Relaxed structures from a DFT study of interstitial H at the coincidence interface of Si-terminated CoSi2(111) with Ti(0001)

They can include metastable forms and reference structures, such as a clean host or a free molecule. Learned potentials proposed many of the starting structures, and made any amorphous part.

A periodic cell (Co35HSi70Ti48), relaxed in r2SCAN with the first 33 atoms held:
154
Lattice="9.3964 3.255 0 -7.5171 6.51 0 0 0 24.5495" pbc="T T T"
Ti -2.582 3.976 19.993
Ti -0.262 5.551 19.993
Ti -2.786 6.772 19.993
Ti 3.938 2.813 20.149
Ti 2.344 4.962 20.149
Ti 5.002 5.268 20.149
Ti 0.181 2.94 20.342
Ti -5.064 4.898 20.342
Ti -0.746 8.461 20.342
Ti 1.876 1.006 20.948
Ti 7.598 4.386 20.948
Ti 1.81 7.652 20.948
Si 1.96 3.298 22.224
Si 5.571 3.313 22.224
Si 3.753 6.433 22.224
Si 0.003 0.008 22.316
Si -1.723 3.297 22.284
Si -3.803 6.368 22.284
Si -0.104 6.634 22.284
Co 3.776 2.086 22.809
Co -1.877 5.433 22.825
Co 1.795 5.466 22.809
Co 5.712 5.491 22.809
Co 0.103 2.148 22.915
Co -5.711 5.361 22.915
Co -0.022 8.79 22.915
Si -3.765 4.341 23.73
Si 0.013 4.343 23.73
Si 3.761 4.348 23.66
Si -1.878 7.614 23.73
Si 1.922 1.044 23.759
Si 7.541 4.407 23.759
Si 1.82 7.592 23.759
Si 3.767 2.169 0.639
Si -1.877 5.435 0.641
Si 1.87 5.436 0.639
Si 5.648 5.445 0.64
Si 0.026 2.184 0.687
Si -5.644 5.413 0.686
Si -0.013 8.708 0.687
Co -3.751 4.348 1.44
Co 3.761 4.35 1.371
Co 0.002 4.357 1.44
Co -1.883 7.601 1.441
Co 1.902 1.088 1.452
Co 7.516 4.372 1.452
Co 1.865 7.59 1.452
Si 0.002 0.009 2.213
Si -1.874 3.278 2.216
Si 1.888 3.268 2.203
Si 5.633 3.27 2.202
Si -3.747 6.51 2.219
Si -0.011 6.516 2.218
Si 3.76 6.511 2.202
Si 1.882 1.095 3.749
Si -3.757 4.351 3.743
Si 0.006 4.356 3.743
Si 3.76 4.355 3.707
Si 7.52 4.359 3.748
Si -1.884 7.612 3.744
Si 1.874 7.609 3.748
Co -0.001 0.012 4.509
Co -1.873 3.271 4.512
Co 1.888 3.267 4.502
Co 5.636 3.274 4.501
Co -3.761 6.518 4.517
Co -0.005 6.527 4.514
Co 3.755 6.52 4.5
Si 0.005 2.182 5.27
Si 3.763 2.182 5.275
Si -5.642 5.434 5.274
Si -1.88 5.438 5.282
Si 1.877 5.435 5.267
Si 5.637 5.442 5.267
Si -0.003 8.696 5.275
Si -0.005 0.015 6.804
Si -1.873 3.282 6.804
Si 1.886 3.264 6.802
Si 5.641 3.282 6.8
Si -3.758 6.521 6.811
Si -0.012 6.525 6.807
Si 3.75 6.529 6.801
Co -0.001 2.186 7.569
Co 3.778 2.172 7.587
Co -5.642 5.444 7.577
Co -1.884 5.442 7.591
Co 1.858 5.439 7.572
Co 5.646 5.467 7.574
Co -0.007 8.691 7.579
Si 3.758 4.359 8.27
Si 1.882 1.106 8.361
Si -0.017 4.345 8.373
Si 7.509 4.348 8.355
Si -3.769 4.383 8.389
Si -1.862 7.6 8.4
Si 1.882 7.614 8.363
Si -0.024 2.156 9.806
Si 3.791 2.164 9.85
Si 1.855 5.441 9.826
Si -5.645 5.481 9.844
Si -1.885 5.452 9.848
Si 5.628 5.47 9.824
Si 0.02 8.682 9.831
Co 3.765 4.376 10.553
Co 1.853 1.137 10.702
Co -0.08 4.287 10.733
Co 7.5 4.311 10.7
Co 1.912 7.63 10.709
Co -3.787 4.479 10.763
Co -1.778 7.565 10.789
Si -2.095 3.201 11.327
Si 1.948 3.34 11.283
Si 5.557 3.282 11.341
Si 3.776 6.492 11.314
Si 0.007 0.028 11.409
Si 0.162 6.372 11.403
Si -3.721 6.721 11.443
Ti -0.095 2.4 12.485
Ti -0.068 8.54 12.567
Ti -1.844 5.355 12.677
Ti -5.506 5.491 12.687
Ti 3.819 4.357 13.218
Ti 2.337 1.71 13.297
Ti 6.883 4.5 13.324
Ti 2.102 6.939 13.311
Ti -3.942 3.414 13.379
Ti 0.991 4.596 13.432
Ti 4.916 1.723 13.465
H -1.864 6.611 14.052
Ti -0.188 0.208 14.165
Ti -1.823 3.612 15.157
Ti -3.248 6.046 15.21
Ti -0.451 6.092 15.278
Ti 0.675 2.84 15.427
Ti -0.87 8.782 15.419
Ti 5.497 4.696 15.549
Ti 2.751 5.459 15.528
Ti 4.122 7.682 15.456
Ti 3.387 2.842 15.596
Ti -5.684 7.088 15.844
Ti 1.613 7.915 15.888
Ti 8.395 4.046 16.448
Ti -2.737 7.97 17.417
Ti -3.761 3.301 17.483
Ti 0.926 4.814 17.488
Ti -1.898 5.347 17.662
Ti 3.768 4.425 17.89
Ti 0.021 7.488 17.948
Ti -1.086 2.695 18.006
Ti -4.631 6.058 17.994
Ti 6.419 3.73 18.149
Ti 1.856 2.174 18.163
Ti 2.797 7.02 18.217
Ti -7.488 6.504 18.988

A periodic cell (Co35HSi70Ti48), relaxed in r2SCAN with the first 33 atoms held:
154
Lattice="9.3964 3.255 0 -7.5171 6.51 0 0 0 24.5495" pbc="T T T"
Ti -2.582 3.976 19.993
Ti -0.262 5.551 19.993
Ti -2.786 6.772 19.993
Ti 3.938 2.813 20.149
Ti 2.344 4.962 20.149
Ti 5.002 5.268 20.149
Ti 0.181 2.94 20.342
Ti -5.064 4.898 20.342
Ti -0.746 8.461 20.342
Ti 1.876 1.006 20.948
Ti 7.598 4.386 20.948
Ti 1.81 7.652 20.948
Si 1.96 3.298 22.224
Si 5.571 3.313 22.224
Si 3.753 6.433 22.224
Si 0.003 0.008 22.316
Si -1.723 3.297 22.284
Si -3.803 6.368 22.284
Si -0.104 6.634 22.284
Co 3.776 2.086 22.809
Co -1.877 5.433 22.825
Co 1.795 5.466 22.809
Co 5.712 5.491 22.809
Co 0.103 2.148 22.915
Co -5.711 5.361 22.915
Co -0.022 8.79 22.915
Si -3.765 4.341 23.73
Si 0.013 4.343 23.73
Si 3.761 4.348 23.66
Si -1.878 7.614 23.73
Si 1.922 1.044 23.759
Si 7.541 4.407 23.759
Si 1.82 7.592 23.759
Si 3.766 2.169 0.639
Si -1.877 5.435 0.641
Si 1.87 5.436 0.639
Si 5.647 5.445 0.64
Si 0.026 2.184 0.687
Si -5.644 5.413 0.686
Si -0.013 8.708 0.687
Co -3.751 4.347 1.439
Co 3.76 4.35 1.371
Co 0.001 4.357 1.44
Co -1.883 7.601 1.441
Co 1.901 1.088 1.452
Co 7.515 4.371 1.452
Co 1.864 7.591 1.452
Si 0.001 0.009 2.213
Si -1.875 3.278 2.216
Si 1.888 3.268 2.204
Si 5.632 3.269 2.203
Si -3.748 6.51 2.219
Si -0.011 6.516 2.218
Si 3.759 6.511 2.202
Si 1.881 1.095 3.749
Si -3.758 4.351 3.742
Si 0.005 4.357 3.743
Si 3.759 4.354 3.707
Si 7.518 4.358 3.749
Si -1.885 7.611 3.744
Si 1.873 7.609 3.748
Co -0.003 0.013 4.51
Co -1.873 3.271 4.512
Co 1.886 3.267 4.503
Co 5.635 3.273 4.502
Co -3.762 6.518 4.516
Co -0.006 6.528 4.514
Co 3.755 6.519 4.499
Si 0.004 2.182 5.272
Si 3.762 2.181 5.274
Si -5.643 5.434 5.272
Si -1.881 5.439 5.28
Si 1.876 5.436 5.265
Si 5.637 5.441 5.267
Si -0.004 8.696 5.278
Si -0.008 0.015 6.805
Si -1.875 3.281 6.805
Si 1.883 3.264 6.803
Si 5.64 3.278 6.801
Si -3.761 6.518 6.81
Si -0.016 6.528 6.808
Si 3.75 6.529 6.8
Co -0.005 2.185 7.572
Co 3.775 2.168 7.585
Co -5.646 5.443 7.574
Co -1.887 5.443 7.588
Co 1.856 5.444 7.568
Co 5.646 5.463 7.573
Co -0.008 8.692 7.584
Si 3.754 4.357 8.263
Si 1.878 1.105 8.36
Si -0.018 4.346 8.368
Si 7.509 4.348 8.364
Si -3.773 4.381 8.382
Si -1.863 7.599 8.403
Si 1.881 7.615 8.369
Si -0.023 2.153 9.815
Si 1.857 5.441 9.822
Si -5.653 5.484 9.841
Si -1.887 5.451 9.848
Si 5.627 5.461 9.822
Si 0.019 8.685 9.839
Si 3.791 2.157 9.851
Co 3.762 4.363 10.541
Co 1.853 1.134 10.702
Co -0.074 4.292 10.719
Co 7.504 4.314 10.718
Co -3.797 4.473 10.745
Co 1.913 7.638 10.72
Co -1.779 7.559 10.79
Si -2.1 3.228 11.308
Si 1.941 3.336 11.292
Si 3.776 6.476 11.306
Si 5.553 3.275 11.353
Si 0.166 6.365 11.404
Si -3.72 6.702 11.439
Si 0.021 0.043 11.466
Ti -0.145 2.451 12.504
Ti -0.071 8.521 12.574
Ti -5.483 5.438 12.684
Ti -1.832 5.38 12.724
Ti 3.817 4.444 13.169
Ti 2.211 1.582 13.252
Ti 6.878 4.471 13.325
Ti 2.089 6.926 13.312
Ti -3.902 3.403 13.378
Ti 1.017 4.579 13.455
Ti -2.583 8.145 13.461
H 3.538 2.738 13.746
Ti -0.172 0.181 14.17
Ti -1.824 3.614 15.164
Ti -3.22 6.044 15.18
Ti -0.473 6.088 15.234
Ti 0.648 2.812 15.445
Ti -0.863 8.715 15.416
Ti 2.785 5.449 15.529
Ti 4.145 7.677 15.454
Ti 3.343 2.838 15.628
Ti 5.501 4.655 15.552
Ti -5.69 7.069 15.857
Ti 1.622 7.882 15.897
Ti 8.377 4.012 16.452
Ti -2.74 7.973 17.414
Ti -3.75 3.287 17.477
Ti 0.93 4.815 17.471
Ti -1.898 5.349 17.655
Ti 3.776 4.437 17.888
Ti -1.088 2.69 18.011
Ti -4.628 6.062 18.004
Ti 0.023 7.488 17.953
Ti 1.85 2.18 18.161
Ti 6.415 3.729 18.161
Ti 2.801 7.027 18.221
Ti -7.488 6.506 18.989

A periodic cell (Co35HSi70Ti48), relaxed in r2SCAN with the first 33 atoms held:
154
Lattice="9.3964 3.255 0 -7.5171 6.51 0 0 0 24.5495" pbc="T T T"
Ti -2.582 3.976 19.993
Ti -0.262 5.551 19.993
Ti -2.786 6.772 19.993
Ti 3.938 2.813 20.149
Ti 2.344 4.962 20.149
Ti 5.002 5.268 20.149
Ti 0.181 2.94 20.342
Ti -5.064 4.898 20.342
Ti -0.746 8.461 20.342
Ti 1.876 1.006 20.948
Ti 7.598 4.386 20.948
Ti 1.81 7.652 20.948
Si 1.96 3.298 22.224
Si 5.571 3.313 22.224
Si 3.753 6.433 22.224
Si 0.003 0.008 22.316
Si -1.723 3.297 22.284
Si -3.803 6.368 22.284
Si -0.104 6.634 22.284
Co 3.776 2.086 22.809
Co -1.877 5.433 22.825
Co 1.795 5.466 22.809
Co 5.712 5.491 22.809
Co 0.103 2.148 22.915
Co -5.711 5.361 22.915
Co -0.022 8.79 22.915
Si -3.765 4.341 23.73
Si 0.013 4.343 23.73
Si 3.761 4.348 23.66
Si -1.878 7.614 23.73
Si 1.922 1.044 23.759
Si 7.541 4.407 23.759
Si 1.82 7.592 23.759
Si 3.771 2.165 0.639
Si -1.873 5.431 0.64
Si 1.874 5.432 0.639
Si 5.652 5.441 0.639
Si 0.03 2.18 0.686
Si -5.639 5.409 0.686
Si -0.008 8.704 0.686
Co -3.746 4.342 1.439
Co 3.766 4.345 1.371
Co 0.006 4.353 1.44
Co -1.877 7.596 1.439
Co 1.908 1.084 1.451
Co 7.521 4.367 1.451
Co 1.87 7.586 1.452
Si 0.008 0.005 2.211
Si -1.869 3.273 2.216
Si 1.894 3.264 2.201
Si 5.639 3.264 2.201
Si -3.741 6.505 2.215
Si -0.004 6.511 2.218
Si 3.765 6.506 2.202
Si 1.895 1.086 3.747
Si -3.746 4.339 3.742
Si 0.017 4.348 3.742
Si 3.771 4.344 3.706
Si 7.531 4.35 3.746
Si -1.87 7.601 3.741
Si 1.886 7.6 3.747
Co 0.012 0.005 4.507
Co -1.861 3.26 4.513
Co 1.898 3.257 4.5
Co 5.649 3.263 4.498
Co -3.747 6.506 4.51
Co 0.009 6.518 4.516
Co 3.765 6.506 4.5
Si 0.018 2.172 5.273
Si 3.776 2.169 5.265
Si -5.628 5.423 5.267
Si -1.866 5.427 5.28
Si 1.889 5.423 5.272
Si 5.65 5.429 5.265
Si 0.012 8.687 5.271
Si 0.017 0.006 6.802
Si 1.902 3.247 6.798
Si -1.857 3.267 6.806
Si 5.661 3.261 6.799
Si -3.737 6.5 6.802
Si 0.009 6.512 6.809
Si 3.765 6.507 6.8
Co 0.016 2.178 7.576
Co 3.793 2.15 7.571
Co -5.621 5.424 7.565
Co -1.86 5.428 7.589
Co 1.872 5.415 7.583
Co 5.664 5.443 7.57
Co 0.022 8.682 7.573
Si 3.777 4.338 8.265
Si 1.894 1.091 8.352
Si -0.004 4.328 8.397
Si 7.535 4.335 8.36
Si -3.743 4.36 8.369
Si -1.834 7.59 8.384
Si 1.899 7.589 8.356
Si -0.001 2.154 9.827
Si 3.805 2.159 9.822
Si -1.85 5.424 9.85
Si 1.862 5.405 9.844
Si 5.669 5.446 9.822
Si -5.634 5.458 9.804
Si 0.059 8.668 9.838
Co 3.786 4.326 10.549
Co 1.87 1.113 10.696
Co 7.54 4.3 10.706
Co -3.76 4.442 10.727
Co 1.941 7.594 10.698
Co -0.07 4.27 10.786
Co -1.742 7.563 10.755
Si 1.949 3.308 11.327
Si 5.618 3.266 11.3
Si 3.802 6.418 11.283
Si -3.673 6.721 11.334
Si -2.087 3.194 11.407
Si 0.159 6.38 11.415
Si 1.908 9.739 11.429
Ti -0.112 2.3 12.549
Ti -5.364 5.397 12.487
Ti -1.909 5.426 12.728
Ti -0.035 8.528 12.672
Ti 3.757 4.325 13.189
Ti 2.326 1.527 13.303
Ti 6.827 4.476 13.315
Ti 2.191 6.974 13.291
Ti 4.907 1.749 13.366
Ti 5.372 6.617 13.438
Ti 0.891 4.689 13.454
H 1.086 2.875 13.813
Ti -7.289 6.546 14.165
Ti -2.001 3.889 15.247
Ti -3.444 6.307 15.153
Ti -0.64 6.271 15.185
Ti 6.471 2.337 15.437
Ti 4.01 7.786 15.427
Ti 3.176 2.697 15.545
Ti 0.459 2.909 15.509
Ti 5.214 4.646 15.526
Ti 2.644 5.444 15.575
Ti 7.901 4.418 15.909
Ti 1.462 7.903 15.863
Ti 1.185 0.484 16.442
Ti 0.764 4.915 17.435
Ti -3.805 3.31 17.478
Ti -2.782 8.133 17.479
Ti -1.927 5.493 17.652
Ti 3.81 4.308 17.886
Ti -1.048 2.738 17.987
Ti -4.635 6.117 18.004
Ti 0.047 7.505 18.008
Ti 1.888 2.347 18.156
Ti 6.541 3.832 18.216
Ti 2.845 7.087 18.156
Ti 1.853 9.752 18.986

A periodic cell (Co35HSi70Ti48), relaxed in r2SCAN with the first 33 atoms held:
154
Lattice="9.3964 3.255 0 -7.5171 6.51 0 0 0 24.5495" pbc="T T T"
Ti -2.582 3.976 19.993
Ti -0.262 5.551 19.993
Ti -2.786 6.772 19.993
Ti 3.938 2.813 20.149
Ti 2.344 4.962 20.149
Ti 5.002 5.268 20.149
Ti 0.181 2.94 20.342
Ti -5.064 4.898 20.342
Ti -0.746 8.461 20.342
Ti 1.876 1.006 20.948
Ti 7.598 4.386 20.948
Ti 1.81 7.652 20.948
Si 1.96 3.298 22.224
Si 5.571 3.313 22.224
Si 3.753 6.433 22.224
Si 0.003 0.008 22.316
Si -1.723 3.297 22.284
Si -3.803 6.368 22.284
Si -0.104 6.634 22.284
Co 3.776 2.086 22.809
Co -1.877 5.433 22.825
Co 1.795 5.466 22.809
Co 5.712 5.491 22.809
Co 0.103 2.148 22.915
Co -5.711 5.361 22.915
Co -0.022 8.79 22.915
Si -3.765 4.341 23.73
Si 0.013 4.343 23.73
Si 3.761 4.348 23.66
Si -1.878 7.614 23.73
Si 1.922 1.044 23.759
Si 7.541 4.407 23.759
Si 1.82 7.592 23.759
Si 3.766 2.169 0.639
Si -1.877 5.435 0.641
Si 1.87 5.436 0.638
Si 5.647 5.445 0.64
Si 0.026 2.184 0.686
Si -5.644 5.413 0.686
Si -0.013 8.708 0.686
Co -3.751 4.348 1.439
Co 0.001 4.357 1.439
Co 3.761 4.35 1.371
Co -1.883 7.601 1.44
Co 1.901 1.088 1.452
Co 7.515 4.371 1.452
Co 1.864 7.591 1.451
Si 0.001 0.009 2.212
Si -1.875 3.278 2.213
Si 1.888 3.269 2.202
Si 5.632 3.269 2.202
Si -3.748 6.511 2.217
Si -0.012 6.516 2.216
Si 3.759 6.512 2.2
Si 1.88 1.096 3.747
Si -3.758 4.352 3.741
Si 0.005 4.357 3.742
Si 3.759 4.356 3.706
Si 7.518 4.358 3.747
Si -1.885 7.612 3.743
Si 1.873 7.609 3.746
Co -0.002 0.013 4.507
Co -1.874 3.271 4.508
Co 1.887 3.268 4.501
Co 5.634 3.274 4.5
Co -3.763 6.519 4.514
Co -0.006 6.528 4.511
Co 3.754 6.521 4.497
Si 0.004 2.182 5.266
Si 3.762 2.182 5.274
Si -5.644 5.435 5.273
Si -1.881 5.439 5.276
Si 1.876 5.437 5.265
Si 5.636 5.442 5.264
Si -0.004 8.696 5.273
Si -0.008 0.016 6.801
Si -1.876 3.282 6.801
Si 1.885 3.267 6.8
Si 5.639 3.28 6.798
Si -3.762 6.523 6.807
Si -0.013 6.526 6.804
Si 3.749 6.532 6.798
Co -0.001 2.187 7.565
Co 3.774 2.172 7.587
Co -5.648 5.446 7.577
Co -1.889 5.444 7.582
Co 1.861 5.444 7.57
Co 5.643 5.466 7.57
Co -0.008 8.69 7.577
Si 7.51 4.347 8.347
Si 3.753 4.357 8.272
Si 1.882 1.105 8.361
Si -3.775 4.385 8.377
Si -0.016 4.351 8.358
Si -1.864 7.604 8.395
Si 1.88 7.615 8.368
Si -0.011 2.152 9.8
Si 1.858 5.444 9.826
Si -5.654 5.483 9.846
Si -1.885 5.468 9.835
Si 5.609 5.454 9.809
Si 0.019 8.681 9.833
Si 3.787 2.16 9.853
Co 3.765 4.367 10.564
Co 1.852 1.137 10.711
Co -0.069 4.3 10.708
Co 7.505 4.315 10.695
Co 1.907 7.634 10.719
Co -3.792 4.479 10.754
Co -1.783 7.566 10.785
Si -2.064 3.235 11.167
Si 1.941 3.337 11.292
Si 5.569 3.277 11.335
Si 3.773 6.487 11.317
Si 0.007 0.038 11.441
Si 0.153 6.37 11.411
Si -3.719 6.708 11.446
Ti -0.146 2.443 12.484
Ti -0.075 8.526 12.584
Ti -1.842 5.35 12.717
Ti -5.496 5.472 12.691
Ti 3.831 4.351 13.217
Ti 2.271 1.689 13.297
Ti 6.867 4.5 13.319
Ti 2.102 6.932 13.314
H -1.965 3.281 13.435
Ti -3.908 3.408 13.358
Ti 1.015 4.591 13.449
Ti -2.608 8.193 13.445
Ti -0.193 0.216 14.167
Ti -3.229 6.077 15.18
Ti -0.481 6.124 15.228
Ti -1.838 3.641 15.272
Ti 4.148 7.685 15.445
Ti -0.883 8.759 15.406
Ti 0.676 2.838 15.456
Ti 2.763 5.461 15.534
Ti 3.38 2.829 15.572
Ti 5.482 4.677 15.56
Ti -5.691 7.082 15.851
Ti 1.621 7.916 15.886
Ti 8.385 4.041 16.453
Ti -2.752 7.984 17.418
Ti -3.778 3.294 17.504
Ti 0.895 4.837 17.463
Ti -1.903 5.368 17.664
Ti 3.753 4.404 17.89
Ti 0.018 7.5 17.946
Ti -1.097 2.69 18.031
Ti -4.639 6.062 17.999
Ti 1.852 2.182 18.161
Ti 6.411 3.726 18.153
Ti 2.795 7.024 18.212
Ti -7.49 6.507 18.988

A periodic cell (Co35HSi70Ti48), relaxed in r2SCAN with the first 33 atoms held:
154
Lattice="9.3964 3.255 0 -7.5171 6.51 0 0 0 24.5495" pbc="T T T"
Ti -2.582 3.976 19.993
Ti -0.262 5.551 19.993
Ti -2.786 6.772 19.993
Ti 3.938 2.813 20.149
Ti 2.344 4.962 20.149
Ti 5.002 5.268 20.149
Ti 0.181 2.94 20.342
Ti -5.064 4.898 20.342
Ti -0.746 8.461 20.342
Ti 1.876 1.006 20.948
Ti 7.598 4.386 20.948
Ti 1.81 7.652 20.948
Si 1.96 3.298 22.224
Si 5.571 3.313 22.224
Si 3.753 6.433 22.224
Si 0.003 0.008 22.316
Si -1.723 3.297 22.284
Si -3.803 6.368 22.284
Si -0.104 6.634 22.284
Co 3.776 2.086 22.809
Co -1.877 5.433 22.825
Co 1.795 5.466 22.809
Co 5.712 5.491 22.809
Co 0.103 2.148 22.915
Co -5.711 5.361 22.915
Co -0.022 8.79 22.915
Si -3.765 4.341 23.73
Si 0.013 4.343 23.73
Si 3.761 4.348 23.66
Si -1.878 7.614 23.73
Si 1.922 1.044 23.759
Si 7.541 4.407 23.759
Si 1.82 7.592 23.759
Si 3.763 2.168 0.638
Si -1.879 5.434 0.64
Si 1.867 5.435 0.639
Si 5.645 5.444 0.639
Si 0.023 2.183 0.686
Si -5.646 5.412 0.686
Si -0.015 8.708 0.686
Co -3.753 4.346 1.44
Co 3.758 4.349 1.371
Co -0.002 4.356 1.439
Co -1.886 7.601 1.439
Co 1.899 1.087 1.451
Co 7.512 4.37 1.452
Co 1.862 7.59 1.452
Si -0.001 0.009 2.212
Si -1.878 3.277 2.218
Si 1.885 3.267 2.202
Si 5.629 3.269 2.202
Si -3.751 6.509 2.218
Si -0.015 6.515 2.215
Si 3.756 6.51 2.2
Si 1.876 1.093 3.747
Si -3.763 4.348 3.742
Si -0.002 4.355 3.741
Si 3.752 4.353 3.705
Si 7.514 4.357 3.748
Si -1.892 7.611 3.742
Si 1.867 7.608 3.747
Co -0.005 0.011 4.508
Co -1.878 3.268 4.516
Co 1.879 3.265 4.5
Co 5.628 3.273 4.501
Co -3.767 6.514 4.515
Co -0.015 6.526 4.51
Co 3.748 6.517 4.497
Si -0.002 2.178 5.274
Si 3.754 2.178 5.267
Si -5.648 5.431 5.276
Si -1.888 5.436 5.283
Si 1.868 5.433 5.26
Si 5.63 5.44 5.266
Si -0.01 8.695 5.27
Si -0.008 0.011 6.804
Si -1.881 3.279 6.808
Si 1.867 3.26 6.801
Si 5.631 3.28 6.8
Si -3.767 6.514 6.809
Si -0.03 6.528 6.802
Si 3.735 6.524 6.796
Co -0.014 2.177 7.577
Co 3.759 2.167 7.574
Co -5.646 5.434 7.58
Co -1.893 5.439 7.594
Co 1.832 5.439 7.562
Co 5.635 5.468 7.571
Co -0.013 8.693 7.571
Si 3.743 4.359 8.242
Si 1.863 1.099 8.365
Si -0.034 4.332 8.384
Si -3.772 4.377 8.401
Si 7.496 4.353 8.361
Si -1.876 7.602 8.386
Si 1.873 7.607 8.362
Si -0.046 2.151 9.841
Si 3.759 2.172 9.831
Si 1.835 5.431 9.814
Si -5.654 5.461 9.836
Si 5.63 5.483 9.835
Si 0.019 8.69 9.809
Si -1.898 5.436 9.858
Co 3.73 4.383 10.495
Co 1.83 1.112 10.704
Co 7.478 4.311 10.705
Co -1.791 7.579 10.75
Co 1.903 7.618 10.714
Co -0.102 4.265 10.752
Co -3.785 4.468 10.789
Si 1.901 3.313 11.295
Si 5.505 3.303 11.317
Si 3.77 6.445 11.333
Si -0.022 0.019 11.424
Si -2.08 3.209 11.414
Si 0.137 6.356 11.352
Si -3.714 6.756 11.434
Ti -0.144 8.501 12.479
Ti -5.46 5.44 12.579
Ti -0.131 2.302 12.657
H 3.63 2.644 12.658
Ti -1.86 5.471 12.737
Ti 3.735 4.395 13.189
Ti 2.303 1.606 13.309
Ti 6.806 4.428 13.301
Ti 2.062 6.974 13.327
Ti -3.91 3.4 13.447
Ti 0.916 4.643 13.391
Ti 4.937 1.772 13.505
Ti 1.81 9.527 14.168
Ti -1.749 3.917 15.173
Ti -0.34 6.352 15.164
Ti -3.148 6.259 15.268
Ti 6.638 2.402 15.443
Ti 0.656 2.947 15.441
Ti -5.249 4.61 15.408
Ti 2.598 5.67 15.547
Ti 3.262 2.92 15.591
Ti 5.244 4.738 15.574
Ti 1.783 0.683 15.891
Ti -1.415 1.284 15.869
Ti 1.724 8.503 16.448
Ti -3.645 3.378 17.416
Ti 0.928 4.83 17.479
Ti -2.754 8.124 17.459
Ti -1.792 5.411 17.666
Ti 3.708 4.316 17.898
Ti -1.054 2.696 18.024
Ti -4.599 6.022 17.95
Ti 0.101 7.457 18.005
Ti 1.925 2.158 18.223
Ti 6.576 3.754 18.153
Ti 2.966 6.951 18.151
Ti -0.008 0.023 18.992

A periodic cell (Co35HSi70Ti48), relaxed in r2SCAN with the first 33 atoms held:
154
Lattice="9.3964 3.255 0 -7.5171 6.51 0 0 0 24.5495" pbc="T T T"
Ti -2.582 3.976 19.993
Ti -0.262 5.551 19.993
Ti -2.786 6.772 19.993
Ti 3.938 2.813 20.149
Ti 2.344 4.962 20.149
Ti 5.002 5.268 20.149
Ti 0.181 2.94 20.342
Ti -5.064 4.898 20.342
Ti -0.746 8.461 20.342
Ti 1.876 1.006 20.948
Ti 7.598 4.386 20.948
Ti 1.81 7.652 20.948
Si 1.96 3.298 22.224
Si 5.571 3.313 22.224
Si 3.753 6.433 22.224
Si 0.003 0.008 22.316
Si -1.723 3.297 22.284
Si -3.803 6.368 22.284
Si -0.104 6.634 22.284
Co 3.776 2.086 22.809
Co -1.877 5.433 22.825
Co 1.795 5.466 22.809
Co 5.712 5.491 22.809
Co 0.103 2.148 22.915
Co -5.711 5.361 22.915
Co -0.022 8.79 22.915
Si -3.765 4.341 23.73
Si 0.013 4.343 23.73
Si 3.761 4.348 23.66
Si -1.878 7.614 23.73
Si 1.922 1.044 23.759
Si 7.541 4.407 23.759
Si 1.82 7.592 23.759
Si 3.766 2.167 0.638
Si -1.877 5.432 0.64
Si 1.869 5.433 0.639
Si 5.648 5.442 0.64
Si 0.025 2.18 0.686
Si -5.644 5.41 0.686
Si -0.012 8.706 0.686
Co -3.75 4.343 1.44
Co 3.76 4.347 1.371
Co 0 4.353 1.439
Co -1.883 7.598 1.439
Co 1.902 1.085 1.45
Co 7.515 4.367 1.452
Co 1.865 7.587 1.452
Si 0.002 0.006 2.212
Si -1.875 3.273 2.218
Si 1.887 3.265 2.2
Si 5.632 3.266 2.202
Si -3.747 6.506 2.215
Si -0.011 6.512 2.213
Si 3.76 6.507 2.202
Si 1.883 1.088 3.746
Si -3.756 4.341 3.743
Si 0.003 4.349 3.741
Si 3.758 4.347 3.706
Si 7.52 4.35 3.748
Si -1.884 7.606 3.742
Si 1.876 7.601 3.748
Co 0.003 0.005 4.507
Co -1.873 3.26 4.516
Co 1.884 3.259 4.498
Co 5.634 3.268 4.501
Co -3.759 6.509 4.511
Co -0.005 6.52 4.508
Co 3.756 6.51 4.5
Si 0.005 2.172 5.274
Si 3.76 2.173 5.265
Si -5.639 5.425 5.274
Si -1.88 5.428 5.276
Si 1.876 5.426 5.264
Si 5.637 5.433 5.275
Si -0.002 8.69 5.266
Si 0.004 0.003 6.802
Si -1.875 3.263 6.808
Si 1.878 3.251 6.798
Si 5.638 3.271 6.8
Si -3.753 6.507 6.803
Si -0.012 6.516 6.801
Si 3.749 6.514 6.799
Co -0.001 2.168 7.578
Co 3.764 2.161 7.571
Co -5.63 5.428 7.577
Co -1.879 5.424 7.583
Co 1.853 5.424 7.569
Co 5.641 5.453 7.588
Co -0.001 8.687 7.565
Si 3.758 4.343 8.272
Si 1.889 7.601 8.346
Si 1.873 1.091 8.367
Si -0.02 4.32 8.378
Si 7.51 4.348 8.362
Si -3.762 4.364 8.395
Si -1.869 7.593 8.358
Si -0.03 2.143 9.847
Si 3.766 2.158 9.827
Si -1.901 5.414 9.836
Si 1.881 5.401 9.809
Si -5.635 5.457 9.832
Si 0.033 8.695 9.799
Si 5.646 5.471 9.854
Co 3.746 4.348 10.564
Co 1.845 1.106 10.718
Co 7.5 4.306 10.713
Co -1.797 7.572 10.71
Co 1.92 7.614 10.692
Co -0.091 4.258 10.756
Co -3.769 4.454 10.784
Si 0.124 6.378 11.168
Si 1.905 3.296 11.318
Si 5.549 3.285 11.293
Si 3.785 6.457 11.332
Si -2.059 3.207 11.449
Si 9.374 3.257 11.439
Si -3.701 6.73 11.411
Ti -0.149 8.436 12.485
Ti -5.454 5.453 12.584
Ti -0.1 2.284 12.689
Ti -1.819 5.511 12.719
Ti 3.723 4.413 13.216
Ti 2.35 1.625 13.312
Ti 6.807 4.394 13.299
Ti 2.079 6.967 13.319
Ti 4.921 1.853 13.449
Ti -3.901 3.425 13.445
Ti 0.894 4.692 13.362
H 0.033 6.441 13.434
Ti 1.803 9.505 14.167
Ti -1.758 3.944 15.181
Ti -3.172 6.299 15.225
Ti -0.346 6.367 15.273
Ti 0.677 3.016 15.444
Ti -5.251 4.634 15.408
Ti 6.611 2.436 15.455
Ti 3.295 2.936 15.531
Ti 5.266 4.783 15.573
Ti 2.616 5.681 15.562
Ti 1.749 0.715 15.885
Ti -1.397 1.31 15.852
Ti 1.715 8.511 16.452
Ti -3.649 3.402 17.421
Ti 0.924 4.856 17.502
Ti -2.75 8.134 17.461
Ti -1.807 5.444 17.665
Ti 3.716 4.314 17.89
Ti -4.614 6.042 17.946
Ti -1.043 2.727 18.003
Ti 0.108 7.482 18.03
Ti 1.926 2.174 18.211
Ti 6.589 3.778 18.159
Ti 2.973 6.955 18.153
Ti -0.003 0.035 18.989
